Relaxed structures: amorphous N55Si45 at 2.624 g/cm³

A learned potential made each cell by melting and quenching, and DFT then relaxed it at 0 K.

A cell of the glass, at a fixed density (N54Si44), relaxed in r2SCAN+rVV10:
98
Lattice="10.8027 0 0 0 10.8027 0 0 0 10.8027" pbc="T T T"
Si 0.116 2.058 0.205
Si 3.753 8.564 0.416
Si 2.39 3.992 0.699
N 5.308 9.453 0.684
N 3.165 2.374 0.753
N 0.6 3.659 0.752
Si 10.412 7.879 0.787
N 8.061 10.656 1.046
Si 10.303 4.953 1.126
N 0.456 6.394 1.29
N 10.797 0.99 1.635
Si 6.407 10.263 1.759
N 3.003 7.925 2.003
Si 3.967 1.542 2.11
N 9.38 8.26 2.112
Si 9.163 0.558 2.197
N 5.666 1.025 2.17
N 2.736 5.032 2.195
Si 1.875 6.569 2.357
N 2.846 0.164 2.45
Si 7.681 7.753 2.47
N 8.412 2.007 2.613
Si 1.135 0.397 2.804
N 0.812 9.492 2.922
N 9.761 4.783 2.979
Si 2.545 9.279 2.981
N 6.934 9.29 3.153
Si 6.758 1.912 3.255
N 4.093 2.776 3.313
Si 10.097 8.907 3.509
Si 8.822 3.373 3.573
Si 3.535 4.397 3.625
N 7.086 3.559 3.814
N 9.276 10.487 3.825
N 1.145 6.84 4.009
Si 10.389 5.988 4.297
N 1.151 0.888 4.515
Si 7.634 10.166 4.519
N 9.412 7.507 4.622
N 6.743 0.815 4.663
N 2.711 9.163 4.708
N 4.88 5.209 4.757
N 2.481 3.703 4.891
Si 3.731 2.484 5.013
N 9.531 2.713 5.127
Si 6.253 4.11 5.176
Si 10.561 1.359 5.384
Si 1.526 8.078 5.415
Si 2.451 10.69 5.516
N 3.844 0.861 5.567
N 5.268 2.823 5.769
N 10.648 5.034 5.79
Si 5.623 1.175 5.919
Si 1.593 4.511 6.139
N 0.081 9.037 6.055
N 7.909 9.473 6.148
Si 9.263 8.268 6.224
Si 4.339 5.767 6.326
Si 9.301 3.955 6.423
N 7.512 4.524 6.433
N 2.635 5.816 6.375
N 0.137 1.032 7.049
N 4.53 7.306 7.157
Si 0.848 10.167 7.247
Si 2.722 7.284 7.326
N 6.317 0.817 7.424
N 1.861 3.517 7.563
N 4.825 4.723 7.661
Si 7.213 10.102 7.733
N 9.178 7.609 7.832
N 9.814 3.365 7.989
Si 6.55 4.755 8.009
Si 0.594 2.42 8.117
Si 3.458 3.933 8.512
Si 5.47 7.541 8.654
N 6.045 9.177 8.694
Si 5.943 1.968 8.79
N 6.864 6.306 8.786
N 7.056 3.366 8.933
N 0.554 9.415 8.851
N 8.578 10.286 8.885
N 4.222 2.464 8.964
Si 9.651 8.892 8.961
Si 8.565 6.562 9.32
Si 8.777 3.449 9.44
N 1.26 1.789 9.647
Si 2.679 6.64 9.631
N 3.729 10.77 9.777
Si 5.329 10.285 9.91
N 6.455 0.857 9.994
Si 3.106 1.499 9.97
N 2.841 4.839 9.959
N 4.256 7.421 9.971
Si 8.149 0.557 10.258
N 9.248 2.011 10.344
N 9.139 5.021 10.278
N 9.293 7.8 10.273
Si 1.456 8.701 10.303

A cell of the glass, at a fixed density (N56Si46), relaxed in r2SCAN+rVV10:
102
Lattice="10.9528 0 0 0 10.9528 0 0 0 10.9528" pbc="T T T"
Si 0.011 6.857 0.056
N 7.98 10.741 0.175
N 8.085 5.121 0.444
N 9.48 7.738 0.402
N 10.87 5.137 0.618
Si 2.869 6.556 0.577
N 9.647 2.492 0.651
Si 6.284 10.849 0.733
Si 8.011 6.851 0.796
N 4.551 7.22 0.985
N 1.391 7.338 1.032
Si 9.464 4.245 1.078
N 4.579 2.456 1.227
Si 4.348 4.196 1.167
N 2.78 4.903 1.179
Si 1.202 4.631 1.789
Si 10.592 1.812 1.997
Si 1.375 9.916 2.024
N 10.943 0.051 2.3
N 1.047 2.875 2.282
N 7.242 7.092 2.343
Si 5.484 6.632 2.438
N 6.008 0.19 2.506
N 5.023 4.942 2.587
Si 4.825 1.5 2.711
N 9.433 4.338 2.851
Si 0.838 7.525 2.896
N 9.31 1.671 3.183
N 0.97 5.678 3.161
N 3.313 0.923 3.344
N 9.968 7.268 3.288
Si 2.336 2.481 3.429
N 8.332 9.744 3.381
Si 8.387 7.939 3.452
Si 9.67 10.936 3.517
Si 10.309 5.598 3.721
Si 8.694 3.117 3.926
Si 4.197 4.056 3.881
N 4.986 7.264 3.914
Si 6.884 10.547 3.942
N 5.304 2.65 4.001
N 1.865 1.929 5.004
N 7.728 7.451 5.007
N 2.229 7.599 4.972
Si 2.95 0.572 5.054
N 7.239 0.9 5.119
Si 3.731 6.826 5.067
N 6.01 9.603 5.143
N 10.046 0.019 5.188
Si 6.01 7.872 5.16
N 3.704 5.025 5.256
Si 5.927 2.005 5.427
N 10.091 5.46 5.433
N 1.972 10.313 5.819
Si 8.584 6.315 5.966
Si 8.745 0.817 6.067
N 4.557 0.866 6.114
N 4.862 7.413 6.341
Si 1.796 8.575 6.29
Si 0.326 10.669 6.365
Si 1.347 2.509 6.516
N 7.511 5.103 6.5
Si 5.59 10.39 6.626
Si 0.162 4.583 6.664
N 5.792 2.892 6.883
Si 3.166 4.602 6.905
N 0.156 8.979 6.966
N 0.328 1.306 7.277
N 2.914 2.909 7.271
Si 6.203 4.486 7.41
N 1.602 5.359 7.379
Si 4.392 2.056 7.578
N 9.152 6.728 7.592
Si 9.739 2.153 7.714
N 2.561 7.901 7.724
N 9.901 3.933 7.84
Si 4.263 8.065 7.807
N 4.488 9.743 7.799
N 4.57 4.984 7.882
Si 8.578 5.079 7.967
N 6.683 10.721 7.993
Si 10.145 8.08 8.175
Si 8.41 10.756 8.165
Si 1.76 6.649 8.585
N 7.192 4.637 8.854
N 8.991 1.271 9.026
N 9.113 9.311 8.951
Si 5.259 10.621 9.07
N 4.714 1.363 9.191
N 5.02 7.346 9.184
N 0.279 7.204 9.298
Si 4.449 5.719 9.422
N 2.816 6.12 9.841
Si 6.904 4.262 10.468
Si 8.495 9.048 10.548
N 5.285 9.822 10.614
Si 8.489 1.533 10.653
N 7.044 2.565 10.721
N 5.204 4.683 10.657
Si 5.437 8.098 10.661
Si 5.469 1.81 10.787
N 7.134 7.963 10.779

A cell of the glass, at a fixed density (N54Si44), relaxed in r2SCAN+rVV10:
98
Lattice="10.8027 0 0 0 10.8027 0 0 0 10.8027" pbc="T T T"
N 7.314 7.07 0.113
N 8.453 9.831 0.15
Si 10.364 6.127 0.154
Si 8.614 0.863 0.304
N 2.705 8.003 0.344
N 10.392 1.026 0.355
Si 2.792 1.944 0.471
N 10.673 7.849 0.721
Si 4.305 8.457 0.867
N 3.725 3.296 1.015
Si 8.221 4.059 1.307
N 9.73 5.058 1.386
N 8.217 2.145 1.513
N 4.932 6.939 1.516
Si 1.417 7.99 1.65
N 2.089 0.922 1.677
Si 6.665 6.738 1.76
Si 0.429 1.498 1.911
N 0.706 3.066 2.317
N 7.087 5.121 2.318
N 4.12 9.458 2.284
Si 3.926 3.492 2.637
N 1.168 9.453 2.572
Si 2.656 10.417 2.653
Si 10.504 4.269 2.786
Si 3.862 6.521 2.815
N 2.134 6.853 2.769
N 6.943 8.01 3.049
N 10.105 0.72 3.095
Si 8.735 1.897 3.192
N 8.974 3.642 3.428
N 3.506 4.916 3.409
Si 5.384 8.853 3.49
N 4.86 2.421 3.566
Si 10.681 9.982 3.724
Si 7.816 4.865 3.892
Si 1.978 5.676 4.114
N 4.582 7.421 4.132
N 0.358 5.133 4.2
N 3.006 0.222 4.277
N 7.534 1.584 4.37
Si 8.091 7.874 4.437
N 5.699 10.258 4.426
Si 4.563 0.874 4.453
N 8.657 6.236 4.462
N 9.498 8.883 4.451
Si 6.184 2.71 4.755
N 6.84 4.247 5.242
N 0.732 9.922 5.231
Si 6.769 0.419 5.422
Si 10.036 5.776 5.431
N 2.61 6.09 5.704
Si 3.879 7.306 5.651
Si 2.332 10.225 5.699
N 5.455 1.545 5.804
Si 10.521 8.732 5.946
N 7.538 8.156 6.117
N 3.048 8.737 6.111
N 0.119 7.045 6.263
N 9.319 4.79 6.716
N 7.549 0.113 6.911
Si 7.58 4.447 6.889
Si 1.552 6.333 7.113
N 4.884 7.422 7.116
Si 8.153 9.346 7.292
Si 6.574 7.369 7.42
N 9.885 9.462 7.409
Si 3.523 8.387 7.736
N 7.381 3.002 7.815
Si 2.505 0.224 7.906
N 1.057 4.879 7.989
N 7.073 5.79 8.008
Si 7.051 1.29 8.13
Si 10.176 4.765 8.258
N 2.292 7.324 8.353
N 7.267 8.566 8.576
N 3.623 9.792 8.6
Si 0.157 10.383 8.565
N 5.531 0.893 8.688
Si 4.122 1.968 8.894
N 9.945 3.236 9.09
Si 8.245 3.058 9.339
N 9.503 5.99 9.418
N 8.014 1.391 9.614
Si 0.111 1.862 9.626
Si 1.78 4.387 9.596
N 3.333 5.174 9.695
Si 7.783 5.838 9.678
Si 4.725 10.528 9.674
Si 2.45 6.684 9.99
N 1.609 2.7 10.096
Si 4.601 4.127 10.271
Si 7.144 8.724 10.3
N 3.805 0.954 10.392
N 7.705 4.252 10.444
N 1.148 5.694 10.584
N 5.478 9.24 10.614
Si 10.156 9.348 10.699

A cell of the glass, at a fixed density (N56Si46), relaxed in r2SCAN+rVV10:
102
Lattice="10.9528 0 0 0 10.9528 0 0 0 10.9528" pbc="T T T"
Si 3.05 4.719 0.068
N 7.674 10.508 0.111
Si 4.007 1.858 0.176
N 10.118 6.094 0.247
Si 8.081 3.788 0.383
Si 0.052 4.503 0.412
N 7.689 7.82 0.585
N 1.189 0.063 0.656
Si 8.41 6.201 0.697
N 3.643 6.264 0.688
N 4.831 8.689 0.737
Si 8.712 9.228 0.736
N 5.251 0.76 0.791
Si 6.97 1.05 0.796
Si 0.81 9.306 0.812
N 2.945 2.066 1.524
Si 6.229 8.058 1.567
Si 4.836 10.216 1.626
Si 2.507 3.719 1.897
N 0.736 3.762 1.869
Si 2.068 0.7 2.075
N 7.578 3.898 2.099
N 5.867 6.498 2.338
N 7.577 1.191 2.384
Si 4.093 6.225 2.433
N 3.289 10.339 2.411
N 0.957 8.952 2.544
N 9.034 9.523 2.467
N 6.275 9.606 2.489
Si 7.402 5.579 2.608
N 3.343 4.769 3.083
Si 7.653 10.546 3.054
Si 8.032 2.686 3.244
Si 0.18 2.941 3.34
Si 2.574 9.027 3.337
N 1.052 1.244 3.41
Si 10.408 8.893 3.414
N 9.589 2.732 3.748
N 3.553 7.527 3.669
N 10.243 7.219 4.022
N 7.867 5.769 4.287
N 0.859 4.369 4.425
Si 2.635 4.342 4.633
N 7.701 0.01 4.726
Si 0.865 0.185 4.808
N 7.071 3.041 4.782
Si 10.902 5.727 4.772
N 2.234 9.903 4.84
N 10.437 10.021 4.775
N 3.026 2.787 5.027
Si 8.87 6.966 5.111
Si 4.088 6.92 5.338
Si 6.967 4.763 5.38
Si 8.893 10.087 5.641
Si 7.167 1.489 5.695
N 5.57 5.977 5.69
N 2.902 5.677 5.81
N 8.413 8.361 6.048
N 9.876 5.892 6.094
Si 3.354 9.945 6.081
N 1.107 1.012 6.335
Si 2.686 1.97 6.419
N 4.133 8.467 6.433
N 3.661 0.438 6.917
N 7.513 5.054 7.091
Si 2.986 4.904 7.391
Si 5.984 5.899 7.405
Si 9.21 5.445 7.631
Si 9.11 0.157 7.705
N 3.027 3.146 7.681
Si 0.444 0.362 7.831
Si 7.986 8.134 7.793
N 6.309 7.509 8.02
N 4.654 5.023 8.119
Si 4.884 8.496 8.117
N 10.441 4.416 8.365
Si 4.463 0.568 8.49
N 8.804 1.809 8.462
N 5.497 2.022 8.492
N 8.215 9.713 8.454
N 9.009 6.951 8.612
Si 4.446 3.38 8.7
Si 1.039 5.373 8.723
N 5.412 10.066 8.695
N 1.392 10.112 8.77
N 0.74 7.143 8.923
N 0.534 1.58 9.127
Si 7.137 1.745 9.106
N 3.573 7.933 9.1
Si 10.159 2.758 9.21
Si 1.864 8.465 9.207
Si 7.006 10.454 9.426
N 3.322 0.891 9.815
Si 10.254 7.305 9.906
Si 1.636 0.497 9.978
N 1.437 4.751 10.293
N 4.159 3.479 10.398
N 7.215 2.423 10.711
N 9.767 3.372 10.816
Si 3.605 7.82 10.884
N 2.029 8.489 10.932
N 10.241 8.815 10.931

A cell of the glass, at a fixed density (N54Si44), relaxed in r2SCAN+rVV10:
98
Lattice="10.8027 0 0 0 10.8027 0 0 0 10.8027" pbc="T T T"
Si 2.951 0.881 0.072
N 6.194 1.569 0.089
N 9.467 5.772 0.275
Si 9.425 9.536 0.268
N 5.868 9.238 0.355
Si 6.781 10.74 0.454
N 4.46 3.839 0.741
N 5.284 6.807 0.681
N 1.671 10.749 0.832
Si 2.089 9.052 1.024
Si 0.031 0.443 1.066
Si 5.595 5.144 1.066
N 0.694 7.804 1.079
Si 5.158 2.299 1.281
N 3.954 1.125 1.468
N 8.813 8.371 1.455
Si 9.936 6.987 1.556
Si 5.053 8.266 1.737
N 3.57 9.265 1.99
N 7.286 10.657 2.16
N 6.224 2.503 2.607
Si 7.809 9.068 2.726
Si 3.8 0.048 2.815
N 5.953 5.21 2.806
N 10.746 0.816 2.858
N 6.318 8.163 2.938
Si 6.768 1.015 3.329
Si 5.782 3.718 3.72
Si 9.514 5.889 3.734
Si 6.386 6.655 3.769
N 5.195 0.421 3.954
Si 9.577 0.242 4.144
N 2.717 0.689 4.053
Si 3.49 6.96 4.055
Si 1.112 1.317 4.198
N 8.823 9.395 4.202
N 8.242 1.413 4.259
N 9.756 4.237 4.254
N 8.043 6.698 4.34
N 4.261 3.136 4.426
N 2.491 5.476 4.404
N 10.482 6.924 4.751
Si 4.099 1.403 4.909
Si 8.569 3.046 4.851
N 1.388 2.928 4.962
N 6.99 3.725 4.961
N 5.08 6.624 4.969
Si 2.858 3.946 5.112
N 2.263 7.854 5.147
Si 1.27 6.416 5.248
Si 9.079 7.889 5.197
N 10.801 0.591 5.336
Si 0.059 3.869 5.655
N 9.478 3.091 6.433
N 0.842 5.19 6.511
Si 6.63 4.111 6.604
Si 5.241 6.248 6.572
N 4.052 1.524 6.667
Si 2.051 8.514 6.718
Si 0.214 0.239 7.016
N 6.829 5.863 6.965
N 0.495 9.269 7.048
N 8.83 7.941 7.052
Si 4.46 3.251 7.154
N 3.114 9.672 7.397
N 2.362 7.065 7.649
Si 3.061 0.564 7.805
Si 8.503 3.531 7.787
N 9.549 0.06 7.948
N 1.389 1.201 7.918
Si 7.978 6.678 7.918
Si 9.86 9.105 8.001
Si 1.523 5.486 8.15
Si 3.809 6.55 8.33
N 8.794 5.147 8.651
N 5.01 3.177 8.894
N 8.062 2.387 9.01
N 0.44 3.881 8.976
N 4.671 7.935 8.971
N 3.089 5.106 9.053
Si 3.469 9.229 9.064
N 0.548 6.379 9.249
Si 0.946 2.278 9.341
Si 9.06 0.953 9.389
N 3.626 0.123 9.454
N 7.324 7.072 9.503
Si 10.322 5.144 9.661
N 10.153 8.739 9.68
Si 6.539 2.861 9.805
Si 3.678 3.699 9.944
Si 0.764 7.809 10.106
N 2.466 2.432 10.198
Si 7.961 5.618 10.234
Si 5.894 7.812 10.175
N 2.316 8.551 10.162
N 10.513 1.441 10.322
N 8.207 10.573 10.325
N 6.819 4.471 10.717

A cell of the glass, at a fixed density (N56Si46), relaxed in r2SCAN+rVV10:
102
Lattice="10.9528 0 0 0 10.9528 0 0 0 10.9528" pbc="T T T"
N 7.651 5.406 0.08
N 3.756 1.826 0.307
Si 9.31 9.523 0.326
Si 5.014 3.052 0.405
N 1.819 5.154 0.417
Si 7.431 1.278 0.577
N 7.817 10.491 0.587
N 8.651 2.422 0.71
Si 0.122 4.968 0.664
Si 8.63 6.722 0.76
Si 2.75 9.198 0.929
N 1.653 10.572 1.022
N 10.352 6.489 1.162
Si 10.262 2.269 1.299
N 4.369 9.964 1.301
Si 2.795 6.25 1.357
Si 4.276 0.717 1.532
Si 6.248 9.962 1.487
N 5.597 6.366 1.677
N 6.155 0.816 1.783
N 1.954 7.794 1.797
N 10.402 9.325 1.829
N 10.721 3.817 1.94
N 5.466 3.497 2.016
Si 0.167 7.751 2.187
N 8.128 7.34 2.365
Si 0.584 10.673 2.403
Si 6.444 7.694 2.533
N 10.688 1.204 2.65
Si 5.083 5.034 2.741
N 3.362 5.239 2.845
Si 5.909 2.11 3.015
N 4.287 1.326 3.169
Si 10.394 4.313 3.556
N 1.763 10.822 3.745
N 8.858 5.071 3.751
Si 8.945 6.808 3.817
N 7.206 2.555 3.898
N 10.605 7.41 3.941
N 1.885 2.63 3.951
Si 2.893 1.259 4.076
Si 2.356 4.335 4.089
N 0.876 5.166 4.126
Si 0.268 1.837 4.295
Si 7.624 4.039 4.492
N 5.938 5.129 4.49
N 10.274 3.146 4.845
Si 6.353 7.106 4.984
Si 0.506 6.413 5.222
N 8.066 7.194 5.278
Si 1.638 10.67 5.496
N 3.201 4.556 5.634
N 0.158 0.688 5.67
N 3.084 0.789 5.753
Si 4.91 4.263 5.863
N 5.442 2.64 6.103
N 8.065 3.87 6.224
N 1.979 6.985 6.156
Si 9.839 3.889 6.421
N 10.199 5.745 6.383
N 5.583 7.691 6.438
Si 4.481 1.232 6.689
Si 2.108 8.658 6.667
N 5.617 10.84 6.677
Si 8.901 6.928 6.847
Si 7.173 2.567 6.949
N 8.256 1.041 6.973
Si 3.126 5.751 7.001
Si 10.043 0.969 7.105
N 4.894 5.328 7.222
Si 5.328 9.232 7.204
N 3.602 9.1 7.602
N 10.473 2.719 7.721
Si 7.007 0.064 7.8
N 9.4 8.382 7.832
Si 5.907 6.536 7.888
N 7.628 6.633 8.044
N 1.139 9.126 8.025
N 6.794 9.338 8.323
Si 10.488 9.685 8.295
N 4.361 1.641 8.439
N 2.802 5.965 8.801
Si 6.089 1.856 8.885
Si 7.996 8.155 8.881
Si 2.549 9.649 8.884
N 2.112 0.302 9.389
Si 0.251 3.007 9.402
N 2.076 3.181 9.368
Si 3.082 1.729 9.589
N 5.374 6.896 9.587
Si 2.792 4.648 9.982
Si 3.623 7.091 9.976
N 10.446 10.071 10.047
Si 8.488 3.86 10.221
N 10.33 4.3 10.201
N 2.979 8.683 10.23
Si 0.809 0.21 10.545
N 6.294 2.181 10.541
N 4.578 4.497 10.575
N 8.525 8.077 10.592
N 0.187 1.786 10.755
Si 5.896 5.771 10.901
